Relaxed structures from a DFT study of C at the Σ5 (210)[001] symmetric tilt grain boundary in fcc Ir

They can include metastable forms and reference structures, such as a clean host or a free molecule. Learned potentials proposed many of the starting structures, and made any amorphous part.

A periodic cell (CIr150), relaxed in r2SCAN with the first 25 atoms held:
151
Lattice="9.6125 4.2988 0 0 8.5976 0 0 0 26.6006" pbc="T T T"
Ir 0 0.479 1.174
Ir 1.923 4.778 1.174
Ir 5.767 4.778 1.174
Ir 3.845 9.077 1.174
Ir 7.69 9.077 1.174
Ir 0 3.017 1.84
Ir 3.845 3.017 1.84
Ir 1.923 7.316 1.84
Ir 5.767 7.316 1.84
Ir 7.69 11.615 1.84
Ir 0 2.996 24.702
Ir 3.845 2.996 24.702
Ir 1.923 7.295 24.702
Ir 5.767 7.295 24.702
Ir 7.69 11.594 24.702
Ir 0 0.45 25.368
Ir 1.923 4.749 25.368
Ir 5.767 4.749 25.368
Ir 3.845 9.048 25.368
Ir 7.69 9.048 25.368
Ir 1.922 2.208 26.577
Ir 0 6.507 26.577
Ir 3.845 6.507 26.577
Ir 7.69 6.507 26.577
Ir 5.767 10.806 26.577
Ir 1.922 1.298 2.742
Ir 0 5.597 2.741
Ir 3.845 5.598 2.741
Ir 7.69 5.597 2.741
Ir 5.768 9.895 2.742
Ir 1.922 3.854 3.635
Ir 5.768 3.853 3.635
Ir -0.001 8.152 3.637
Ir 3.845 8.153 3.637
Ir 7.69 8.152 3.638
Ir 0 2.151 4.444
Ir 3.844 2.152 4.442
Ir 1.922 6.451 4.443
Ir 5.767 6.451 4.443
Ir 7.689 10.749 4.444
Ir -0.001 4.725 5.314
Ir 3.844 4.727 5.311
Ir 7.689 4.725 5.314
Ir 1.921 9.023 5.315
Ir 5.767 9.023 5.315
Ir 1.921 3.006 6.212
Ir 5.769 3.006 6.212
Ir 3.845 7.305 6.216
Ir 7.691 7.305 6.217
Ir 9.611 11.604 6.217
Ir 1.92 5.597 6.995
Ir 5.769 5.597 6.995
Ir 9.611 5.595 6.996
Ir 3.844 9.896 6.99
Ir 7.69 9.894 6.996
Ir 0.001 3.878 7.896
Ir 3.845 3.884 7.874
Ir 7.688 3.877 7.896
Ir 1.922 8.177 7.895
Ir 5.768 8.177 7.895
Ir 1.918 2.152 8.761
Ir 3.844 6.449 8.767
Ir 7.691 6.448 8.771
Ir 5.77 10.749 8.761
Ir 9.61 10.746 8.771
Ir 1.923 4.746 9.578
Ir 5.765 4.746 9.578
Ir 9.61 4.746 9.579
Ir 3.845 9.048 9.568
Ir 7.691 9.044 9.58
Ir 3.844 3.024 10.431
Ir 1.916 7.304 10.464
Ir 5.771 7.303 10.464
Ir 9.61 7.304 10.473
Ir 7.691 11.603 10.474
Ir 1.913 1.281 11.354
Ir 0.007 5.578 11.383
Ir 3.844 5.582 11.375
Ir 7.681 5.578 11.383
Ir 5.775 9.879 11.354
Ir 1.933 3.817 12.047
Ir 5.755 3.817 12.047
Ir 3.844 8.117 12.021
Ir 7.69 8.118 12.054
Ir 9.611 12.417 12.053
Ir 3.845 2.122 13.096
Ir 9.586 6.384 13.225
Ir 7.716 10.684 13.225
Ir 1.924 6.383 13.266
Ir 5.765 6.382 13.265
Ir 3.846 8.031 14.423
Ir 1.886 3.881 14.46
Ir 5.805 3.881 14.46
Ir 7.702 8.117 14.466
Ir 9.601 12.416 14.466
C 3.845 9.996 14.976
Ir 1.815 1.299 15.12
Ir 7.704 5.589 15.147
Ir 5.875 9.896 15.12
Ir 9.598 9.888 15.146
Ir 3.845 5.566 15.169
Ir 0.002 3.018 16.074
Ir 3.845 3.088 16.109
Ir 1.898 7.281 16.064
Ir 5.793 7.281 16.064
Ir 7.689 11.615 16.074
Ir 0.003 0.447 16.952
Ir 1.923 4.746 16.966
Ir 5.767 4.746 16.966
Ir 3.845 9.017 16.991
Ir 7.687 9.044 16.952
Ir 1.907 2.161 17.799
Ir 0 6.45 17.773
Ir 7.691 6.45 17.774
Ir 3.845 6.451 17.769
Ir 5.784 10.759 17.799
Ir 7.692 3.883 18.643
Ir 1.922 8.173 18.637
Ir 5.769 8.173 18.637
Ir 9.611 8.182 18.643
Ir 3.845 3.885 18.673
Ir 9.611 5.593 19.54
Ir 3.844 9.888 19.54
Ir 7.691 9.892 19.54
Ir 1.919 5.593 19.552
Ir 5.77 5.592 19.552
Ir 1.924 3 20.333
Ir 5.767 3 20.334
Ir 0.002 7.3 20.32
Ir 3.846 7.296 20.324
Ir 7.689 7.299 20.321
Ir 3.844 4.718 21.233
Ir 7.691 4.713 21.226
Ir 1.92 9.01 21.225
Ir 5.769 9.011 21.225
Ir 9.611 9.012 21.226
Ir 0 2.135 22.098
Ir 3.845 2.134 22.098
Ir 1.922 6.436 22.098
Ir 5.768 6.436 22.098
Ir 7.691 10.733 22.097
Ir 1.923 3.833 22.904
Ir 5.768 3.833 22.904
Ir -0.001 8.134 22.902
Ir 3.845 8.133 22.902
Ir 7.691 8.134 22.902
Ir 1.923 1.278 23.797
Ir 0 5.577 23.798
Ir 3.845 5.578 23.8
Ir 7.689 5.577 23.798
Ir 5.766 9.876 23.797

A periodic cell (CIr149), relaxed in r2SCAN with the first 25 atoms held:
150
Lattice="9.6125 4.2988 0 0 8.5976 0 0 0 26.6006" pbc="T T T"
Ir 0 0.479 1.174
Ir 1.923 4.778 1.174
Ir 5.767 4.778 1.174
Ir 3.845 9.077 1.174
Ir 7.69 9.077 1.174
Ir 0 3.017 1.84
Ir 3.845 3.017 1.84
Ir 1.923 7.316 1.84
Ir 5.767 7.316 1.84
Ir 7.69 11.615 1.84
Ir 0 2.996 24.702
Ir 3.845 2.996 24.702
Ir 1.923 7.295 24.702
Ir 5.767 7.295 24.702
Ir 7.69 11.594 24.702
Ir 0 0.45 25.368
Ir 1.923 4.749 25.368
Ir 5.767 4.749 25.368
Ir 3.845 9.048 25.368
Ir 7.69 9.048 25.368
Ir 1.922 2.208 26.577
Ir 0 6.507 26.577
Ir 3.845 6.507 26.577
Ir 7.69 6.507 26.577
Ir 5.767 10.806 26.577
Ir 1.923 1.298 2.747
Ir -0.001 5.597 2.743
Ir 3.845 5.596 2.748
Ir 7.689 5.596 2.746
Ir 5.767 9.896 2.747
Ir 1.923 3.856 3.64
Ir 5.768 3.856 3.639
Ir 0 8.155 3.639
Ir 3.846 8.154 3.641
Ir 7.69 8.155 3.639
Ir 0 2.155 4.448
Ir 3.847 2.152 4.448
Ir 1.922 6.455 4.445
Ir 7.692 10.753 4.447
Ir 5.768 6.453 4.45
Ir 3.845 4.726 5.326
Ir 7.69 4.729 5.322
Ir 1.923 9.027 5.324
Ir 5.768 9.027 5.322
Ir 9.61 9.027 5.32
Ir 1.921 3.012 6.212
Ir 5.772 3.014 6.223
Ir 0.001 7.311 6.221
Ir 3.845 7.312 6.226
Ir 7.689 7.311 6.219
Ir 0.002 1.304 7.005
Ir 1.92 5.606 6.994
Ir 5.769 5.603 7.004
Ir 3.847 9.904 7.008
Ir 7.689 9.903 7
Ir 0.001 3.889 7.904
Ir 3.839 3.89 7.892
Ir 7.697 3.882 7.91
Ir 1.926 8.184 7.91
Ir 5.761 8.181 7.909
Ir 1.924 2.161 8.778
Ir 0.01 6.458 8.77
Ir 3.844 6.457 8.782
Ir 7.689 6.451 8.763
Ir 5.765 10.754 8.775
Ir 0.007 0.455 9.594
Ir 1.927 4.752 9.583
Ir 5.768 4.751 9.588
Ir 3.841 9.07 9.619
Ir 7.691 9.051 9.579
Ir 9.595 7.32 10.444
Ir 3.862 3.039 10.489
Ir 1.929 7.32 10.505
Ir 5.767 7.3 10.485
Ir 7.688 11.599 10.473
Ir 5.778 9.881 11.343
Ir 1.954 1.263 11.419
Ir 3.863 5.564 11.395
Ir 7.693 5.579 11.366
Ir 9.599 9.883 11.373
Ir 1.915 3.873 12.05
Ir 5.786 3.819 12.079
Ir 3.873 8.12 12.084
Ir 7.684 8.132 12.054
Ir 9.588 12.399 12.068
C 1.85 2.075 13.275
Ir 1.903 6.352 13.274
Ir 5.792 6.388 13.27
Ir 9.458 6.399 13.268
Ir 7.645 10.648 13.274
Ir 5.787 3.801 14.46
Ir 1.916 3.855 14.485
Ir 3.873 8.101 14.455
Ir 7.684 8.115 14.486
Ir 9.59 12.381 14.47
Ir 1.953 1.246 15.125
Ir 3.864 5.548 15.145
Ir 7.694 5.565 15.175
Ir 5.778 9.866 15.196
Ir 9.599 9.868 15.169
Ir 1.93 7.304 16.035
Ir 3.862 3.023 16.052
Ir 5.767 7.285 16.056
Ir 9.595 7.304 16.097
Ir 7.689 11.583 16.067
Ir 0.006 0.435 16.945
Ir 5.769 4.732 16.95
Ir 3.842 9.05 16.919
Ir 1.928 4.731 16.955
Ir 7.692 9.031 16.96
Ir 1.924 2.141 17.763
Ir 0.01 6.438 17.771
Ir 3.845 6.437 17.758
Ir 7.689 6.431 17.777
Ir 5.766 10.735 17.765
Ir 0.002 3.87 18.637
Ir 3.84 3.871 18.649
Ir 7.697 3.863 18.631
Ir 1.926 8.165 18.631
Ir 5.762 8.162 18.632
Ir 0.002 1.282 19.534
Ir 1.92 5.585 19.546
Ir 5.769 5.582 19.535
Ir 3.847 9.882 19.531
Ir 7.689 9.882 19.539
Ir 1.922 2.99 20.327
Ir 5.772 2.991 20.317
Ir 0.002 7.289 20.318
Ir 3.846 7.289 20.313
Ir 7.69 7.289 20.32
Ir 3.845 4.703 21.214
Ir 7.69 4.706 21.219
Ir 1.923 9.004 21.217
Ir 5.768 9.005 21.218
Ir 9.61 9.004 21.22
Ir 0 2.132 22.092
Ir 3.848 2.129 22.093
Ir 1.923 6.432 22.096
Ir 5.768 6.43 22.09
Ir 7.692 10.73 22.093
Ir 1.923 3.83 22.898
Ir 5.769 3.832 22.901
Ir 0 8.131 22.9
Ir 3.846 8.129 22.898
Ir 7.691 8.13 22.9
Ir 1.923 1.275 23.792
Ir 0 5.575 23.796
Ir 3.845 5.573 23.791
Ir 7.689 5.573 23.793
Ir 5.767 9.872 23.792

A slab (CIr150), relaxed in r2SCAN with the first 25 atoms held:
151
Lattice="9.6125 4.2988 0 0 8.5976 0 0 0 38" pbc="T T F"
Ir 3.841 2.992 17.566
Ir 1.919 7.29 17.566
Ir 5.764 7.291 17.566
Ir 9.609 7.291 17.566
Ir 7.686 11.589 17.566
Ir 1.919 4.738 18.228
Ir 5.764 4.738 18.228
Ir 9.609 4.738 18.228
Ir 3.841 9.037 18.228
Ir 7.686 9.037 18.228
Ir 1.919 2.225 19.44
Ir 3.841 6.523 19.44
Ir 7.686 6.523 19.44
Ir 5.764 10.822 19.44
Ir 9.609 10.822 19.44
Ir 1.919 4.814 20.633
Ir 5.764 4.814 20.633
Ir 9.609 4.814 20.633
Ir 3.841 9.113 20.633
Ir 7.686 9.113 20.633
Ir 3.841 3.043 21.301
Ir 1.919 7.341 21.301
Ir 5.764 7.341 21.301
Ir 9.609 7.341 21.301
Ir 7.686 11.64 21.301
C 1.92 2.348 5.989
Ir 0.055 2.114 6.431
Ir 3.786 2.113 6.431
Ir 5.771 6.408 6.497
Ir 1.922 6.486 6.495
Ir 7.685 10.707 6.498
Ir 5.759 3.822 7.25
Ir 1.921 3.965 7.171
Ir 7.695 8.121 7.249
Ir 3.859 8.111 7.252
Ir 9.594 12.409 7.252
Ir 3.853 5.535 7.99
Ir 7.697 5.535 7.961
Ir 5.756 9.833 7.96
Ir 9.601 9.834 7.989
Ir 1.92 1.199 8.085
Ir 3.861 3.009 8.928
Ir 1.921 7.301 8.941
Ir 5.778 7.316 8.92
Ir 9.592 7.309 8.928
Ir 7.676 11.614 8.921
Ir 1.92 4.719 9.782
Ir 5.754 4.724 9.813
Ir 9.608 4.734 9.796
Ir 3.845 9.033 9.796
Ir 7.699 9.023 9.813
Ir 1.92 2.13 10.608
Ir 3.848 6.429 10.612
Ir 7.688 6.42 10.607
Ir 5.765 10.719 10.607
Ir 9.604 10.728 10.613
Ir 7.682 3.847 11.489
Ir 0.002 3.851 11.489
Ir 3.838 3.851 11.489
Ir 1.92 8.145 11.497
Ir 5.77 8.146 11.488
Ir 1.919 5.565 12.368
Ir 5.769 5.565 12.368
Ir 9.608 5.561 12.373
Ir 3.841 9.86 12.372
Ir 7.682 9.864 12.368
Ir 1.92 2.978 13.164
Ir 5.761 2.973 13.173
Ir 3.843 7.274 13.17
Ir 7.69 7.272 13.173
Ir 9.609 11.573 13.17
Ir -0.001 4.698 14.079
Ir 3.84 4.698 14.08
Ir 7.686 4.7 14.087
Ir 1.919 9.002 14.086
Ir 5.765 8.999 14.086
Ir 3.842 2.119 14.942
Ir 1.92 6.419 14.942
Ir 5.764 6.418 14.94
Ir 9.609 6.418 14.942
Ir 7.687 10.716 14.941
Ir 5.763 3.82 15.75
Ir 7.688 8.119 15.749
Ir 1.919 3.82 15.754
Ir 3.843 8.117 15.752
Ir 9.609 12.416 15.752
Ir 1.919 1.274 16.657
Ir 3.841 5.571 16.655
Ir 7.686 5.572 16.658
Ir 5.764 9.871 16.658
Ir 9.609 9.87 16.655
Ir 1.919 1.323 22.217
Ir 3.841 5.622 22.217
Ir 7.686 5.622 22.217
Ir 5.763 9.92 22.217
Ir 9.608 9.92 22.217
Ir 1.92 3.885 23.098
Ir 5.765 3.885 23.097
Ir 3.842 8.184 23.097
Ir 7.687 8.184 23.097
Ir 9.61 12.482 23.097
Ir 3.841 2.182 23.914
Ir 1.919 6.48 23.914
Ir 5.763 6.481 23.914
Ir 9.608 6.481 23.914
Ir 7.686 10.78 23.914
Ir 3.842 4.752 24.798
Ir 7.687 4.752 24.798
Ir 1.92 9.051 24.797
Ir 5.765 9.051 24.798
Ir 9.61 9.051 24.797
Ir 1.919 3.038 25.672
Ir 5.764 3.038 25.672
Ir 3.841 7.337 25.672
Ir 7.686 7.337 25.672
Ir 9.609 11.636 25.672
Ir 1.92 5.63 26.498
Ir 5.765 5.63 26.498
Ir 9.61 5.63 26.498
Ir 3.842 9.929 26.498
Ir 7.687 9.929 26.498
Ir 3.842 3.907 27.381
Ir 7.687 3.907 27.381
Ir 1.919 8.205 27.381
Ir 5.764 8.205 27.381
Ir 9.609 8.205 27.381
Ir 1.921 2.207 28.215
Ir 3.843 6.506 28.215
Ir 7.688 6.506 28.215
Ir 5.766 10.805 28.215
Ir 9.611 10.805 28.215
Ir 1.919 4.791 29.067
Ir 5.764 4.791 29.067
Ir 9.609 4.791 29.067
Ir 3.842 9.09 29.067
Ir 7.687 9.089 29.067
Ir -0.001 3.008 30.01
Ir 3.844 3.008 30.01
Ir 1.922 7.307 30.01
Ir 5.767 7.307 30.01
Ir 7.689 11.606 30.01
Ir 1.921 1.306 30.763
Ir 3.843 5.605 30.763
Ir 7.688 5.605 30.763
Ir 5.766 9.904 30.763
Ir 9.611 9.904 30.763
Ir 1.922 3.89 31.498
Ir 5.767 3.89 31.498
Ir 0 8.189 31.498
Ir 3.845 8.189 31.498
Ir 7.69 8.189 31.498

A slab (CIr149), relaxed in r2SCAN with the first 25 atoms held:
150
Lattice="9.6125 4.2988 0 0 8.5976 0 0 0 38" pbc="T T F"
Ir 3.841 2.992 17.566
Ir 1.919 7.29 17.566
Ir 5.764 7.291 17.566
Ir 9.609 7.291 17.566
Ir 7.686 11.589 17.566
Ir 1.919 4.738 18.228
Ir 5.764 4.738 18.228
Ir 9.609 4.738 18.228
Ir 3.841 9.037 18.228
Ir 7.686 9.037 18.228
Ir 1.919 2.225 19.44
Ir 3.841 6.523 19.44
Ir 7.686 6.523 19.44
Ir 5.764 10.822 19.44
Ir 9.609 10.822 19.44
Ir 1.919 4.814 20.633
Ir 5.764 4.814 20.633
Ir 9.609 4.814 20.633
Ir 3.841 9.113 20.633
Ir 7.686 9.113 20.633
Ir 3.841 3.043 21.301
Ir 1.919 7.341 21.301
Ir 5.764 7.341 21.301
Ir 9.609 7.341 21.301
Ir 7.686 11.64 21.301
Ir -0.001 2.117 6.498
Ir 3.845 2.117 6.498
Ir 1.922 6.415 6.498
Ir 5.767 6.416 6.498
Ir 7.689 10.714 6.498
Ir 1.921 3.824 7.243
Ir 5.766 3.824 7.243
Ir 3.843 8.123 7.243
Ir 7.688 8.123 7.243
Ir 9.61 12.422 7.243
Ir 1.921 1.227 7.984
Ir 3.843 5.526 7.984
Ir 7.688 5.526 7.984
Ir 5.766 9.824 7.984
Ir 9.611 9.824 7.984
Ir 3.843 3.01 8.925
Ir 1.92 7.309 8.925
Ir 5.765 7.309 8.925
Ir 9.61 7.309 8.925
Ir 7.688 11.608 8.925
Ir 1.92 4.729 9.799
Ir 5.765 4.729 9.799
Ir 9.61 4.729 9.799
Ir 3.843 9.028 9.799
Ir 7.688 9.028 9.799
Ir 1.92 2.125 10.61
Ir 3.842 6.424 10.61
Ir 7.687 6.424 10.61
Ir 5.765 10.723 10.61
Ir 9.61 10.723 10.61
Ir 3.842 3.848 11.49
Ir 7.687 3.848 11.49
Ir 1.92 8.146 11.49
Ir 5.765 8.146 11.49
Ir 9.61 8.146 11.49
Ir 1.919 5.562 12.367
Ir 5.764 5.562 12.367
Ir 9.609 5.562 12.368
Ir 3.841 9.861 12.368
Ir 7.686 9.861 12.367
Ir 1.92 2.975 13.17
Ir 5.765 2.975 13.17
Ir 3.842 7.274 13.17
Ir 7.687 7.274 13.17
Ir 9.61 11.572 13.17
Ir 3.842 4.7 14.085
Ir 7.687 4.7 14.085
Ir 1.919 8.999 14.085
Ir 5.764 8.999 14.085
Ir 9.609 8.999 14.084
Ir 3.842 2.119 14.941
Ir 1.919 6.418 14.94
Ir 5.764 6.418 14.94
Ir 9.609 6.418 14.941
Ir 7.687 10.717 14.94
Ir 1.919 3.819 15.751
Ir 5.764 3.819 15.751
Ir 3.842 8.118 15.751
Ir 7.686 8.118 15.751
Ir 9.609 12.417 15.751
Ir 1.918 1.272 16.656
Ir 3.841 5.572 16.657
Ir 7.686 5.572 16.657
Ir 5.763 9.871 16.657
Ir 9.608 9.871 16.656
Ir 1.919 1.322 22.218
Ir 3.84 5.624 22.216
Ir 7.686 5.625 22.214
Ir 5.763 9.924 22.214
Ir 9.61 9.922 22.216
Ir 1.92 3.881 23.094
Ir 5.764 3.885 23.094
Ir 3.844 8.185 23.096
Ir 7.687 8.184 23.094
Ir 9.608 12.484 23.096
Ir 3.843 2.183 23.913
Ir 1.919 6.481 23.925
Ir 5.765 6.483 23.911
Ir 9.607 6.482 23.913
Ir 7.685 10.781 23.911
Ir 3.846 4.759 24.794
Ir 7.691 4.759 24.792
Ir 1.919 9.056 24.794
Ir 5.761 9.058 24.792
Ir 9.605 9.058 24.793
Ir 1.919 3.047 25.673
Ir 5.764 3.045 25.665
Ir 3.848 7.338 25.674
Ir 7.687 7.343 25.665
Ir 9.604 11.637 25.674
Ir 0.005 1.334 26.508
Ir 1.92 5.632 26.48
Ir 5.77 5.637 26.508
Ir 3.834 9.931 26.509
Ir 7.683 9.935 26.508
Ir 3.85 3.928 27.356
Ir 7.684 3.915 27.364
Ir 1.919 8.213 27.384
Ir 5.767 8.214 27.365
Ir 9.602 8.227 27.356
Ir 1.92 2.194 28.213
Ir 0.017 6.5 28.216
Ir 3.824 6.5 28.216
Ir 7.695 6.503 28.2
Ir 5.757 10.802 28.2
Ir 1.92 4.82 29.135
Ir 5.776 4.768 29.068
Ir 9.583 4.767 29.06
Ir 3.868 9.066 29.061
Ir 7.675 9.066 29.068
Ir 1.922 7.26 30.028
Ir 5.784 7.323 29.98
Ir 7.67 11.622 29.979
Ir 3.883 3.055 30.066
Ir 9.572 7.353 30.066
C 1.921 3.046 30.239
Ir 7.696 5.617 30.765
Ir 3.957 5.67 30.776
Ir 5.757 9.915 30.766
Ir 9.497 9.969 30.776
Ir 1.921 1.163 30.864
Ir 5.799 3.927 31.515
Ir 3.878 8.182 31.506
Ir 7.657 8.226 31.515
Ir 9.578 12.481 31.504
